Relaxed point defects in PClS2Zn4 (I-42m)

Each is one defect in a periodic cell, named by the atoms that it adds and removes. Nearby atoms may have rearranged, and its site needn't be the most stable one. Unless it was free, the lattice is the bulk crystal's, which may come from another functional.

S in place of one Zn atom (Cl6P6S13Zn23, charge +1, atomic moments summing to 0.7 μB), loosely relaxed in r2SCAN:
48
Lattice="2.7222 -8.1667 -5.5588 2.7222 8.1667 -5.5588 8.1667 -2.7222 5.5588" pbc="T T T"
S 5.455 -2.71 -8.363
S 5.251 2.549 -8.382
S 8.198 -0.138 -8.289
Zn 4.012 -3.964 -6.987
Zn 6.953 -1.573 -6.995
Zn 3.854 1.28 -6.872
Cl 5.754 -5.22 -5.895
P 2.744 2.731 -5.554
P 2.737 -2.754 -5.542
P 8.257 -2.704 -5.541
Cl 5.439 -0.047 -5.524
P 13.459 -2.628 -5.449
S 3.643 -6.701 -4.263
Zn 6.982 -3.955 -4.15
Zn 3.902 -1.489 -4.069
Zn 9.428 -1.459 -4.082
Zn 6.966 1.468 -4.118
Zn 3.977 3.943 -4.089
Zn 12.291 -4.007 -4.002
S 8.156 -5.483 -2.82
S 5.443 -2.752 -2.835
S 8.193 0.009 -2.773
S 5.519 2.738 -2.829
S 10.806 -2.793 -2.727
S 2.723 0.036 -2.741
Zn 9.596 -9.552 -1.499
Zn 6.637 -6.694 -1.541
Zn 4.287 -4.219 -1.486
Zn 6.687 -1.265 -1.49
Zn 9.673 1.232 -1.45
Zn 4.296 1.266 -1.485
Zn 6.692 4.226 -1.475
Zn 9.59 -4.309 -1.417
Zn 1.291 -1.127 -1.34
Cl 2.699 -2.722 -0.071
Cl 8.177 -8.128 0.018
P 5.46 -5.482 -0.029
Cl 8.171 -2.741 0.014
P 5.474 -0.025 -0.036
Cl 8.22 2.742 0.036
Zn 6.687 -4.213 1.421
Zn 6.688 1.199 1.435
Zn 9.572 -6.581 1.46
Zn 4.266 -1.215 1.463
Zn 9.673 -1.219 1.465
S 5.49 -2.728 2.777
S 8.189 0.015 2.79
S 8.168 -5.344 2.875

P in place of one Cl atom (Cl5P7S12Zn24, charge -2), relaxed in r2SCAN:
48
Lattice="2.7222 -8.1667 -5.5588 2.7222 8.1667 -5.5588 8.1667 -2.7222 5.5588" pbc="T T T"
P 5.439 -0.008 -11.073
S 5.467 -2.74 -8.319
S 8.178 -0.016 -8.334
S 5.427 2.737 -8.302
Zn 3.935 -3.92 -7.027
Zn 6.788 -1.352 -6.792
Zn 4.099 1.339 -6.797
Cl 5.436 -5.462 -5.556
P 8.191 -2.741 -5.604
P 5.444 -0.002 -5.559
Cl 10.882 -0.017 -5.554
P 8.187 2.722 -5.522
Cl 5.444 5.46 -5.54
Zn 4.1 -1.358 -4.334
Zn 6.792 1.331 -4.319
Zn 6.964 -3.921 -4.111
Zn 9.36 -1.537 -4.085
Zn 3.901 3.911 -4.085
Zn 3.934 -6.933 -4.036
Zn 12.389 -3.94 -4.009
S 8.178 -5.453 -2.797
S 5.427 -2.743 -2.809
S 10.861 -2.705 -2.755
S 2.708 -0.015 -2.792
S 8.182 0.02 -2.806
S 5.462 2.729 -2.811
Zn 6.64 -6.646 -1.484
Zn 4.268 -4.252 -1.471
Zn 9.702 -4.252 -1.468
Zn 6.667 -1.223 -1.546
Zn 4.23 1.223 -1.525
Zn 9.657 1.212 -1.488
Zn 6.663 4.209 -1.507
Zn 9.663 -9.652 -1.415
Zn 1.241 -1.199 -1.44
P 10.867 -5.476 0.031
Cl 8.166 -2.711 0.007
P 5.452 -0.012 -0.047
P 10.874 0.004 -0.037
Cl 8.171 2.724 0.028
Zn 6.691 -4.195 1.444
Zn 4.215 -1.204 1.446
Zn 6.672 1.227 1.418
Zn 9.667 -6.688 1.493
Zn 9.689 -1.212 1.462
S 8.164 -5.419 2.794
S 5.468 -2.699 2.776
S 8.144 -0.003 2.779

P in place of one Zn atom (Cl6P7S12Zn23, charge +3), relaxed in r2SCAN:
48
Lattice="2.7222 -8.1667 -5.5588 2.7222 8.1667 -5.5588 8.1667 -2.7222 5.5588" pbc="T T T"
P 5.464 0.027 -11.03
S 5.447 -2.774 -8.392
Zn 3.954 -3.961 -7.011
Zn 3.871 1.295 -6.953
Zn 6.736 -1.566 -6.946
P 2.752 -2.695 -5.576
P 8.186 -2.672 -5.631
Cl 5.43 -0.018 -5.574
P 2.762 2.716 -5.602
Cl 5.419 -5.444 -5.505
P 8.164 2.698 -5.5
Zn 6.932 -3.906 -4.169
Zn 9.327 -1.47 -4.096
Zn 6.924 1.469 -4.061
Zn 3.996 3.883 -4.119
P 3.813 -7.074 -4.02
Zn 12.273 -4.07 -4.02
Zn 3.888 -1.477 -4.046
S 5.213 -8.081 -2.938
S 2.815 -5.68 -2.927
S 8.179 -5.403 -2.843
S 5.462 -2.68 -2.814
S 10.838 -2.739 -2.833
S 8.176 0.014 -2.771
S 5.459 2.722 -2.77
S 2.712 0.038 -2.737
Zn 6.743 -6.478 -1.453
Zn 4.229 1.249 -1.452
Zn 9.674 1.21 -1.476
Zn 6.678 4.213 -1.482
Zn 9.648 -9.514 -1.438
Zn 9.623 -4.211 -1.437
Zn 4.434 -4.131 -1.418
Zn 1.357 -1.258 -1.404
Zn 6.701 -1.211 -1.447
Cl 8.159 -8.141 -0.04
Cl 2.762 -2.729 -0.006
Cl 8.165 -2.726 0.012
P 5.479 0.047 -0.005
Cl 8.227 2.776 0.01
Zn 9.503 -6.541 1.305
Zn 4.36 -1.363 1.326
Zn 9.678 -1.24 1.421
Zn 6.709 -4.188 1.467
Zn 6.715 1.227 1.472
S 8.192 -5.4 2.848
S 5.504 -2.698 2.843
S 8.207 0.004 2.778

P in place of one Zn atom (Cl6P7S12Zn23, charge +1), loosely relaxed in r2SCAN:
48
Lattice="2.7222 -8.1667 -5.5588 2.7222 8.1667 -5.5588 8.1667 -2.7222 5.5588" pbc="T T T"
P 5.468 0.062 -10.958
S 5.415 -2.702 -8.4
S 7.924 0.005 -8.381
S 5.414 2.468 -8.335
Zn 3.969 -3.949 -7.042
Zn 6.815 -1.561 -6.962
Zn 3.867 1.327 -6.917
Cl 5.784 -5.12 -6.017
P 8.237 -2.635 -5.576
P 2.736 2.721 -5.553
Cl 5.417 -0.045 -5.499
P 8.183 2.698 -5.55
Zn 6.977 -3.917 -4.184
P 4.025 -6.82 -4.142
Zn 3.896 -1.533 -4.086
Zn 9.389 -1.446 -4.051
Zn 6.976 1.465 -4.089
Zn 3.964 3.93 -4.084
Zn 12.305 -3.948 -4.04
S 8.133 -5.476 -2.855
S 5.431 -2.774 -2.822
S 2.729 0.008 -2.772
S 5.525 2.749 -2.829
S 10.799 -2.782 -2.739
S 8.16 0.002 -2.725
Zn 6.627 -6.62 -1.536
Zn 4.265 -4.271 -1.489
Zn 6.632 -1.274 -1.454
Zn 4.263 1.277 -1.518
Zn 6.687 4.245 -1.468
Zn 9.684 -9.57 -1.384
Zn 9.573 -4.307 -1.427
Zn 1.3 -1.175 -1.374
Zn 9.674 1.239 -1.438
Cl 8.159 -8.141 0.004
P 10.877 -5.503 0.002
Cl 2.732 -2.742 -0.021
Cl 8.158 -2.737 0.01
P 5.416 0.005 -0.027
Cl 8.2 2.759 0.02
Zn 4.216 -1.238 1.432
Zn 6.683 1.185 1.431
Zn 9.631 -6.693 1.463
Zn 6.696 -4.202 1.456
Zn 9.669 -1.23 1.462
S 8.202 -5.397 2.848
S 5.498 -2.672 2.817
S 8.17 -0.003 2.779

P in place of one Zn atom (Cl6P7S12Zn23, charge +2, atomic moments summing to 0.6 μB), loosely relaxed in r2SCAN:
48
Lattice="2.7222 -8.1667 -5.5588 2.7222 8.1667 -5.5588 8.1667 -2.7222 5.5588" pbc="T T T"
P 5.449 0.015 -10.998
S 5.436 -2.738 -8.396
S 7.931 0.033 -8.428
S 5.465 2.482 -8.393
Zn 3.97 -3.946 -7.021
Zn 6.776 -1.55 -6.961
Zn 3.887 1.311 -6.933
Cl 5.618 -5.256 -5.783
P 2.732 -2.731 -5.564
P 8.22 -2.639 -5.612
P 2.749 2.713 -5.581
Cl 5.426 -0.038 -5.527
P 8.185 2.692 -5.535
Zn 6.96 -3.899 -4.185
P 3.884 -6.985 -4.059
Zn 9.363 -1.459 -4.071
Zn 6.957 1.468 -4.085
Zn 3.974 3.899 -4.1
Zn 12.273 -4.022 -4.021
Zn 3.876 -1.497 -4.049
S 8.153 -5.426 -2.844
S 10.822 -2.752 -2.781
S 5.443 -2.727 -2.822
S 8.169 0.009 -2.751
S 5.502 2.741 -2.806
S 2.72 0.041 -2.74
Zn 6.685 -6.571 -1.511
Zn 4.349 -4.214 -1.464
Zn 6.664 -1.239 -1.457
Zn 9.672 1.223 -1.458
Zn 4.253 1.296 -1.475
Zn 6.688 4.23 -1.475
Zn 9.678 -9.546 -1.411
Zn 9.603 -4.248 -1.429
Zn 1.329 -1.224 -1.398
Cl 8.168 -8.142 -0.022
Cl 2.748 -2.74 -0.013
Cl 8.16 -2.729 0.012
P 5.447 0.03 -0.021
Cl 8.204 2.762 0.028
Zn 9.562 -6.617 1.38
Zn 4.295 -1.318 1.362
Zn 9.667 -1.232 1.441
Zn 6.7 -4.196 1.456
Zn 6.68 1.203 1.47
S 8.191 -5.403 2.844
S 5.507 -2.687 2.83
S 8.191 0.008 2.783

Zn in place of one Cl atom (Cl5P6S12Zn25, charge +3), relaxed in r2SCAN:
48
Lattice="2.7222 -8.1667 -5.5588 2.7222 8.1667 -5.5588 8.1667 -2.7222 5.5588" pbc="T T T"
S 5.416 -2.701 -8.318
Zn 7.194 -1.628 -7.205
Zn 3.834 1.763 -7.226
Zn 3.98 -1.445 -7.033
Zn 3.972 -4.205 -6.919
P 2.76 -8.111 -5.587
P 2.758 -2.701 -5.572
P 8.134 2.666 -5.554
Cl 5.469 -5.433 -5.526
P 8.162 -2.701 -5.499
P 2.756 2.728 -5.525
Zn 12.357 -3.971 -4.323
Zn 9.306 -1.246 -4.235
Zn 4.19 3.866 -4.236
Zn 3.967 -6.937 -4.098
Zn 6.928 -3.958 -4.075
Zn 3.823 -1.654 -3.819
Zn 7.109 1.669 -3.835
S 5.474 -8.141 -2.811
S 8.157 -5.456 -2.776
S 2.774 -5.37 -2.829
S 10.899 -2.735 -2.766
S 2.738 0.03 -2.765
S 8.159 5.447 -2.779
S 5.472 -2.74 -2.722
S 8.231 0.036 -2.683
S 5.467 2.779 -2.682
Zn 6.674 -6.678 -1.453
Zn 1.238 -1.201 -1.459
Zn 4.209 -4.192 -1.381
Zn 9.412 -4.199 -1.351
Zn 6.681 -1.2 -1.445
Zn 4.251 1.218 -1.441
Zn 9.737 1.303 -1.41
Zn 6.728 4.274 -1.384
Cl 8.217 -8.099 0.049
Cl 2.74 -2.704 0.025
Cl 8.169 -2.714 0.033
P 5.473 0.016 0.007
Cl 8.185 2.729 0.009
Zn 6.617 -4.22 1.445
Zn 9.668 -1.242 1.449
Zn 9.594 -6.675 1.504
Zn 4.264 -1.211 1.453
Zn 6.683 1.233 1.465
S 8.176 -5.387 2.763
S 8.173 -0.011 2.757
Zn 6.967 -1.532 4.03

Zn in place of one Cl atom (Cl5P6S12Zn25, charge -1), relaxed in r2SCAN:
48
Lattice="2.7222 -8.1667 -5.5588 2.7222 8.1667 -5.5588 8.1667 -2.7222 5.5588" pbc="T T T"
S 5.407 -2.811 -8.559
Zn 6.591 -1.211 -7.3
Zn 4.212 1.171 -7.321
Zn 3.965 -3.831 -7.029
P 7.873 -2.463 -5.676
Zn 5.395 -0.003 -5.579
P 2.979 2.407 -5.648
Cl 5.455 -5.389 -5.547
P 2.974 -2.435 -5.516
Cl 5.443 5.413 -5.544
P 7.965 2.448 -5.414
Zn 3.988 -6.89 -4.181
Zn 12.285 -4.009 -4.237
Zn 9.256 -1.429 -4.203
Zn 3.988 3.798 -4.157
Zn 6.967 -3.832 -4.077
Zn 6.653 1.16 -3.868
Zn 4.274 -1.241 -3.841
S 10.761 -2.733 -2.994
S 5.491 -8.118 -2.892
S 2.752 -5.361 -2.913
S 10.905 2.684 -2.775
S 8.143 5.438 -2.758
S 8.155 -5.391 -2.727
S 5.475 -2.827 -2.578
S 2.685 0.012 -2.649
S 8.243 -0.044 -2.636
S 5.425 2.769 -2.644
Zn 9.692 -9.627 -1.501
Zn 9.731 -4.165 -1.459
Zn 9.918 1.022 -1.461
Zn 6.62 -6.676 -1.414
Zn 4.206 -4.374 -1.37
Zn 1.185 -1.245 -1.425
Zn 4.189 1.252 -1.373
Zn 6.502 4.42 -1.43
Zn 6.75 -1.296 -1.348
Cl 8.241 -8.094 -0.059
P 10.862 -10.868 -0.006
P 5.483 0.006 0.017
Cl 8.126 2.71 -0.049
Cl 8.124 -2.807 0.128
Zn 9.841 -6.441 1.412
Zn 4.242 -1.242 1.431
Zn 6.49 -4.403 1.544
Zn 9.739 -1.247 1.457
Zn 6.667 1.271 1.487
S 8.22 0.052 2.766

Zn in place of one Cl atom (Cl5P6S12Zn25, charge -3), relaxed in r2SCAN:
48
Lattice="2.7222 -8.1667 -5.5588 2.7222 8.1667 -5.5588 8.1667 -2.7222 5.5588" pbc="T T T"
P 5.408 0.038 -11.032
S 5.401 -2.816 -8.435
Zn 3.902 -3.974 -7.1
Zn 6.306 -0.956 -7.012
Zn 4.477 0.85 -7.021
Cl 5.409 -5.451 -5.63
P 7.8 -2.342 -5.621
Cl 10.829 -0.075 -5.601
P 3.132 2.352 -5.58
Cl 5.457 5.446 -5.473
Zn 5.447 0.027 -4.92
Zn 3.891 -1.536 -4.379
Zn 6.871 -3.859 -4.193
Zn 3.967 -6.878 -4.067
Zn 12.307 -3.997 -4.104
Zn 9.245 -1.48 -4.086
Zn 6.998 1.49 -4.144
Zn 3.988 3.804 -4.051
S 8.121 -5.421 -2.939
S 10.77 -2.756 -2.857
S 5.495 -8.114 -2.831
S 5.358 -2.806 -2.777
S 2.757 -5.398 -2.745
S 2.633 -0.088 -2.727
S 8.332 0.086 -2.639
S 10.929 2.704 -2.637
S 5.573 2.87 -2.647
Zn 6.625 -1.189 -1.672
Zn 4.301 1.158 -1.679
Zn 6.668 -6.617 -1.501
Zn 9.6 -4.246 -1.538
Zn 9.686 -9.621 -1.429
Zn 4.309 -4.303 -1.401
Zn 10.044 0.913 -1.391
Zn 6.394 4.614 -1.439
Zn 1.227 -1.196 -1.314
P 10.706 -5.599 -0.094
P 5.455 -0.018 -0.108
Cl 8.219 -2.671 0.005
Cl 8.155 2.729 0.048
P 5.614 -5.384 0.089
Zn 6.692 1.255 1.317
Zn 9.764 -1.278 1.412
Zn 4.247 -1.17 1.422
Zn 9.659 -6.681 1.548
Zn 6.758 -4.178 1.574
S 8.158 -0.047 2.663
S 5.443 -2.664 2.818

Zn in place of one Cl atom (Cl5P6S12Zn25, charge +2, atomic moments summing to 0.5 μB), relaxed in r2SCAN:
48
Lattice="2.7222 -8.1667 -5.5588 2.7222 8.1667 -5.5588 8.1667 -2.7222 5.5588" pbc="T T T"
S 5.404 -2.728 -8.371
Zn 3.954 1.589 -7.152
Zn 7.012 -1.504 -7.112
Zn 3.976 -4.086 -7.028
Zn 4.346 -1.082 -6.59
P 2.731 -8.152 -5.565
Cl 5.443 -5.422 -5.567
P 2.776 -2.666 -5.637
P 8.141 2.676 -5.557
P 8.13 -2.66 -5.53
P 2.798 2.674 -5.544
Cl 5.446 5.45 -5.542
Zn 12.333 -4.008 -4.254
Zn 9.381 -1.368 -4.159
Zn 4.066 3.936 -4.154
Zn 3.968 -6.934 -4.121
Zn 6.933 -3.951 -4.103
Zn 3.842 -1.626 -3.856
Zn 7.087 1.648 -3.871
S 5.451 -8.149 -2.803
S 8.146 -5.456 -2.794
S 2.76 -5.39 -2.839
S 10.879 -2.761 -2.816
S 2.723 0.022 -2.764
S 8.157 5.44 -2.776
S 5.457 -2.755 -2.73
S 8.21 0.012 -2.713
S 5.444 2.761 -2.712
Zn 6.671 -6.684 -1.455
Zn 9.517 -4.184 -1.466
Zn 1.222 -1.212 -1.458
Zn 4.186 -4.214 -1.395
Zn 6.679 -1.219 -1.441
Zn 4.233 1.229 -1.433
Zn 9.748 1.225 -1.436
Zn 6.668 4.283 -1.42
Cl 8.215 -8.108 0.037
Cl 8.169 -2.737 0.005
P 5.452 -0.003 0.008
Cl 8.166 2.708 -0.029
Zn 6.637 -4.222 1.45
Zn 9.657 -1.236 1.441
Zn 9.653 -6.642 1.465
Zn 4.236 -1.229 1.464
Zn 6.676 1.23 1.451
S 8.182 -5.422 2.759
S 8.155 -0.02 2.758
Zn 6.948 -1.53 4.067

Zn in place of one Cl atom (Cl5P6S12Zn25, charge -2, atomic moments summing to 0.5 μB), relaxed in r2SCAN:
48
Lattice="2.7222 -8.1667 -5.5588 2.7222 8.1667 -5.5588 8.1667 -2.7222 5.5588" pbc="T T T"
S 5.401 -2.818 -8.517
Zn 6.341 -1.019 -7.165
Zn 4.426 0.905 -7.172
Zn 3.93 -3.91 -7.084
P 7.797 -2.382 -5.668
Cl 5.44 -5.419 -5.606
P 3.101 2.337 -5.622
P 13.579 -2.695 -5.521
Cl 5.451 5.436 -5.506
P 8.209 2.678 -5.446
Zn 5.467 0.047 -5.135
Zn 12.275 -4.004 -4.18
Zn 9.226 -1.467 -4.155
Zn 3.989 -6.888 -4.133
Zn 6.915 -3.83 -4.132
Zn 4.01 -1.476 -4.091
Zn 3.997 3.796 -4.122
Zn 6.932 1.441 -3.966
S 10.756 -2.739 -2.924
S 5.472 -8.122 -2.837
S 2.753 -5.409 -2.822
S 8.138 -5.401 -2.843
S 5.4 -2.812 -2.672
S 2.664 -0.052 -2.702
S 10.926 2.689 -2.71
S 8.154 5.487 -2.722
S 8.293 0.023 -2.624
S 5.497 2.819 -2.633
Zn 9.713 -9.612 -1.475
Zn 6.65 -6.64 -1.472
Zn 9.663 -4.213 -1.504
Zn 6.674 -1.242 -1.498
Zn 10.054 0.909 -1.466
Zn 4.231 1.202 -1.511
Zn 4.238 -4.336 -1.383
Zn 1.21 -1.224 -1.371
Zn 6.442 4.517 -1.411
Cl 8.168 -8.172 -0.05
P 10.885 -5.428 -0.026
P 5.457 -0.009 -0.03
Cl 8.092 2.77 -0.002
Cl 8.172 -2.718 0.054
Zn 9.698 -6.642 1.447
Zn 9.759 -1.267 1.413
Zn 6.688 1.288 1.377
Zn 4.237 -1.202 1.454
Zn 6.659 -4.23 1.561
S 8.195 0.008 2.685

Zn in place of one S atom (Cl6P6S11Zn25, charge +4), relaxed in r2SCAN:
48
Lattice="2.7222 -8.1667 -5.5588 2.7222 8.1667 -5.5588 8.1667 -2.7222 5.5588" pbc="T T T"
S 5.527 -2.796 -8.278
S 8.168 0.001 -8.277
Zn 3.951 -3.968 -7.021
Zn 6.95 -1.506 -6.971
Zn 3.72 1.04 -6.589
P 2.83 -2.634 -5.576
P 8.12 2.711 -5.56
P 2.834 2.786 -5.577
Cl 5.43 -5.416 -5.521
P 8.195 -2.736 -5.549
Cl 5.502 -0.033 -5.5
Cl 10.824 0.163 -5.351
Zn 11.953 -1.604 -4.561
Zn 4.455 -7.241 -4.485
Zn 12.48 -4.29 -4.155
Zn 6.931 -3.895 -4.08
Zn 3.94 -1.422 -4.013
Zn 6.933 1.526 -4.047
Zn 4.034 3.879 -4.013
Zn 9.122 -1.501 -3.947
S 8.175 -5.396 -2.81
S 10.966 -2.74 -2.838
S 5.45 -2.65 -2.776
S 2.726 0.104 -2.773
S 8.156 5.411 -2.756
S 8.137 0.066 -2.69
S 5.498 2.717 -2.709
S 10.822 2.822 -2.715
Zn 6.535 -6.453 -1.646
Zn 1.347 -1.242 -1.57
Zn 9.702 1.193 -1.462
Zn 6.663 -1.17 -1.409
Zn 4.27 1.237 -1.44
Zn 6.721 4.166 -1.379
Zn 9.508 -4.276 -1.341
Zn 4.488 -3.727 -1.056
Cl 8.18 -2.698 -0.003
Cl 2.661 -2.613 -0.007
Cl 8.221 2.685 0.032
P 10.884 5.407 -0.002
P 5.418 0.005 0.052
Zn 9.316 -6.166 1.167
Zn 6.628 -4.185 1.421
Zn 9.704 -1.141 1.409
Zn 6.666 1.246 1.453
Zn 4.279 -1.184 1.574
S 8.203 0.042 2.738
Zn 7.153 -1.654 3.763

Zn in place of one S atom (Cl6P6S11Zn25, charge -2), relaxed in r2SCAN:
48
Lattice="2.7222 -8.1667 -5.5588 2.7222 8.1667 -5.5588 8.1667 -2.7222 5.5588" pbc="T T T"
Zn 5.333 1.457 -9.245
S 5.458 -2.756 -8.461
Zn 5.056 3.104 -7.549
Zn 7.013 -1.496 -7.177
Zn 4.147 0.933 -7.137
Zn 4.023 -3.922 -7.034
Cl 5.486 -5.399 -5.689
P 2.955 2.575 -5.747
P 8.14 -2.753 -5.642
P 2.747 -2.711 -5.592
Cl 5.551 -0.15 -5.276
Cl 5.423 5.684 -5.296
Zn 6.927 -3.993 -4.168
Zn 12.327 -3.991 -4.196
Zn 9.362 -1.506 -4.195
Zn 4.012 3.918 -4.22
Zn 7.009 1.533 -4.122
Zn 3.95 -1.57 -4.028
S 10.679 -2.924 -2.881
S 5.312 -8.042 -2.844
S 8.105 -5.519 -2.828
S 2.759 0.031 -2.767
S 8.257 0.02 -2.801
S 5.481 2.735 -2.814
S 5.545 -2.713 -2.746
Zn 9.863 1.182 -1.555
Zn 6.547 -6.7 -1.489
Zn 9.552 -4.341 -1.463
Zn 6.746 -1.185 -1.47
Zn 6.72 4.246 -1.523
Zn 1.258 -1.129 -1.356
Zn 4.235 1.297 -1.438
Zn 4.259 -4.059 -1.298
Cl 8.024 -8.222 -0.205
Cl 8.2 2.636 -0.099
P 10.841 -10.791 0.034
Cl 8.234 -2.68 0.009
P 5.47 0.01 -0.023
P 5.562 -5.367 0.053
Zn 9.997 -7.049 1.307
Zn 9.781 -1.187 1.38
Zn 6.71 1.217 1.429
Zn 4.18 -1.043 1.546
Zn 6.802 -4.26 1.561
S 5.462 -2.683 2.709
S 8.231 0.009 2.724
S 8.339 -5.386 2.832
Zn 6.929 -1.499 4.049

Zn in place of one S atom (Cl6P6S11Zn25, charge -4), loosely relaxed in r2SCAN:
48
Lattice="2.7222 -8.1667 -5.5588 2.7222 8.1667 -5.5588 8.1667 -2.7222 5.5588" pbc="T T T"
P 5.418 -0.023 -11.064
Zn 6.105 1.189 -9.224
S 5.406 -2.784 -8.365
S 8.072 0.021 -8.362
Zn 5.112 2.981 -8.232
Zn 6.923 -1.521 -7.076
Zn 4.221 1.118 -7.13
Zn 3.94 -3.934 -6.944
Cl 10.636 -0.047 -5.829
Cl 5.484 -5.403 -5.675
P 8.141 -2.778 -5.619
P 2.928 2.481 -5.609
Cl 5.628 -0.188 -5.267
Cl 5.358 5.574 -5.226
Zn 12.293 -4.037 -4.173
Zn 6.908 -3.941 -4.118
Zn 9.309 -1.513 -4.137
Zn 7.081 1.493 -4.097
Zn 3.947 3.809 -4.099
Zn 3.905 -1.591 -3.958
S 10.732 -2.862 -2.875
S 8.07 -5.467 -2.78
S 8.409 0.109 -2.769
S 8.118 5.514 -2.752
S 5.587 -2.632 -2.724
S 2.77 0.006 -2.676
S 5.533 2.677 -2.743
Zn 10.878 0.758 -2.161
Zn 4.06 -4.117 -1.567
Zn 6.478 -6.623 -1.488
Zn 9.567 -4.22 -1.467
Zn 6.858 -1.09 -1.497
Zn 9.622 -9.675 -1.364
Zn 1.207 -1.184 -1.428
Zn 4.252 1.267 -1.396
Zn 6.737 4.164 -1.429
Cl 8.164 -2.65 -0.063
P 10.86 -5.361 -0.014
P 5.359 -5.299 -0.041
P 5.495 -0.016 0.01
Cl 8.1 2.648 0.076
Zn 9.501 -6.688 1.274
Zn 6.58 -4.088 1.404
Zn 4.165 -1.163 1.477
Zn 6.654 1.246 1.498
Zn 9.812 -1.008 1.637
S 8.137 -5.117 2.646
S 8.093 0.023 2.882

Zn in place of one S atom (Cl6P6S11Zn25, charge +3, atomic moments summing to 0.5 μB), relaxed in r2SCAN:
48
Lattice="2.7222 -8.1667 -5.5588 2.7222 8.1667 -5.5588 8.1667 -2.7222 5.5588" pbc="T T T"
S 5.465 -2.759 -8.333
S 8.172 -0.03 -8.305
Zn 3.944 -3.955 -7.039
Zn 6.91 -1.529 -7.001
Zn 3.706 1.126 -6.672
P 8.147 -2.746 -5.565
Cl 10.795 0.02 -5.581
P 8.121 2.705 -5.577
P 2.754 2.786 -5.564
Cl 5.453 -5.455 -5.544
P 2.772 -2.746 -5.527
P 13.504 -2.686 -5.535
Cl 5.435 -0.031 -5.544
Zn 4.426 -7.249 -4.487
Zn 12.372 -4.152 -4.133
Zn 6.943 -3.924 -4.069
Zn 9.255 -1.476 -4.089
Zn 6.916 1.533 -4.065
Zn 3.913 -1.476 -4.034
Zn 12.576 -1.088 -3.988
Zn 3.99 3.901 -4.042
S 10.913 -2.732 -2.855
S 8.182 -5.416 -2.793
S 5.466 -2.647 -2.78
S 2.712 0.067 -2.776
S 8.172 0.054 -2.778
S 8.163 5.4 -2.777
S 5.459 2.719 -2.742
S 10.86 2.787 -2.727
Zn 6.606 -6.555 -1.573
Zn 1.265 -1.173 -1.509
Zn 4.271 1.208 -1.46
Zn 9.662 1.225 -1.476
Zn 9.586 -4.277 -1.367
Zn 6.724 -1.166 -1.448
Zn 6.682 4.196 -1.423
Zn 4.496 -3.727 -1.068
Cl 8.191 -2.728 -0.009
Cl 2.658 -2.624 -0.011
P 5.452 -0.014 0.022
Cl 8.186 2.71 0.009
Zn 9.426 -6.514 1.325
Zn 6.653 -4.229 1.435
Zn 9.658 -1.187 1.421
Zn 6.67 1.248 1.444
Zn 4.282 -1.217 1.529
S 8.176 0.027 2.753
Zn 6.959 -1.5 3.925

Zn in place of one S atom (Cl6P6S11Zn25, charge -1, atomic moments summing to 0.5 μB), relaxed in r2SCAN:
48
Lattice="2.7222 -8.1667 -5.5588 2.7222 8.1667 -5.5588 8.1667 -2.7222 5.5588" pbc="T T T"
Zn 5.896 0.992 -8.931
S 5.43 -2.775 -8.466
S 8.049 0.052 -8.315
Zn 5.032 2.96 -7.675
Zn 4.061 0.873 -7.187
Zn 6.973 -1.611 -7.115
Zn 4.004 -3.99 -7.027
P 3.012 2.605 -5.822
Cl 5.492 -5.413 -5.672
Cl 10.793 -0.005 -5.65
P 2.743 -2.763 -5.569
P 8.174 -2.796 -5.607
P 2.692 -8.007 -5.469
Cl 5.544 -0.15 -5.336
Zn 12.3 -4.02 -4.262
Zn 6.931 -4.025 -4.16
Zn 9.375 -1.495 -4.192
Zn 4.014 3.927 -4.228
Zn 3.958 -1.533 -4.077
Zn 7.002 1.537 -4.116
S 10.673 -2.978 -2.892
S 8.102 -5.562 -2.818
S 5.536 -2.698 -2.794
S 2.768 0.048 -2.798
S 8.26 0.031 -2.815
S 5.479 2.751 -2.827
Zn 9.867 1.207 -1.592
Zn 9.651 -9.591 -1.451
Zn 6.737 -1.185 -1.493
Zn 4.239 1.313 -1.456
Zn 6.729 4.24 -1.53
Zn 6.594 -6.71 -1.426
Zn 9.545 -4.388 -1.444
Zn 4.241 -4.057 -1.431
Zn 1.243 -1.023 -1.364
Cl 8.221 2.628 -0.102
P 5.482 -5.35 0.007
Cl 8.23 -2.675 -0.028
P 5.463 0.015 -0.049
Cl 2.7 -2.505 0.159
Zn 9.832 -1.187 1.316
Zn 6.711 1.183 1.426
Zn 6.677 -4.122 1.479
Zn 4.158 -1.068 1.473
Zn 9.783 -6.562 1.645
S 5.439 -2.603 2.749
S 8.26 -0.02 2.683
S 8.185 -5.216 2.832

Zn in place of one S atom (Cl6P6S11Zn25, charge -3, atomic moments summing to 0.5 μB), loosely relaxed in r2SCAN:
48
Lattice="2.7222 -8.1667 -5.5588 2.7222 8.1667 -5.5588 8.1667 -2.7222 5.5588" pbc="T T T"
P 5.416 0.129 -11
Zn 6.021 1.083 -8.973
S 5.4 -2.79 -8.391
S 8.063 0.026 -8.333
Zn 5.029 3.019 -8.113
Zn 6.937 -1.565 -7.086
Zn 4.21 1.019 -7.086
Zn 3.941 -3.984 -6.966
Cl 5.497 -5.416 -5.678
P 2.971 2.506 -5.669
P 8.159 -2.787 -5.611
Cl 5.609 -0.217 -5.263
Cl 5.353 5.623 -5.326
Zn 12.301 -4.003 -4.197
Zn 3.972 3.866 -4.152
Zn 6.922 -3.977 -4.135
Zn 9.337 -1.531 -4.138
Zn 7.08 1.507 -4.099
Zn 3.918 -1.613 -3.993
S 8.092 -5.51 -2.805
S 10.722 -2.894 -2.829
S 8.384 0.08 -2.779
S 5.534 2.724 -2.791
S 5.588 -2.665 -2.742
S 2.785 0.036 -2.741
Zn 10.69 0.793 -2.15
Zn 4.142 -4.178 -1.582
Zn 6.546 -6.661 -1.471
Zn 9.572 -4.307 -1.456
Zn 6.814 -1.111 -1.487
Zn 9.632 -9.646 -1.419
Zn 4.268 1.302 -1.448
Zn 6.754 4.181 -1.445
Zn 1.242 -1.02 -1.349
Cl 7.976 -8.218 -0.263
P 10.83 -5.473 0.028
P 5.425 -5.324 -0.029
Cl 8.187 -2.651 -0.044
P 5.471 0.009 -0.015
Cl 8.149 2.678 0.031
Zn 9.379 -6.564 1.435
Zn 6.601 -4.088 1.439
Zn 6.698 1.255 1.428
Zn 4.137 -1.132 1.452
Zn 9.768 -1.131 1.455
S 8.103 -5.031 2.823
S 5.388 -2.621 2.775
S 8.156 0 2.773
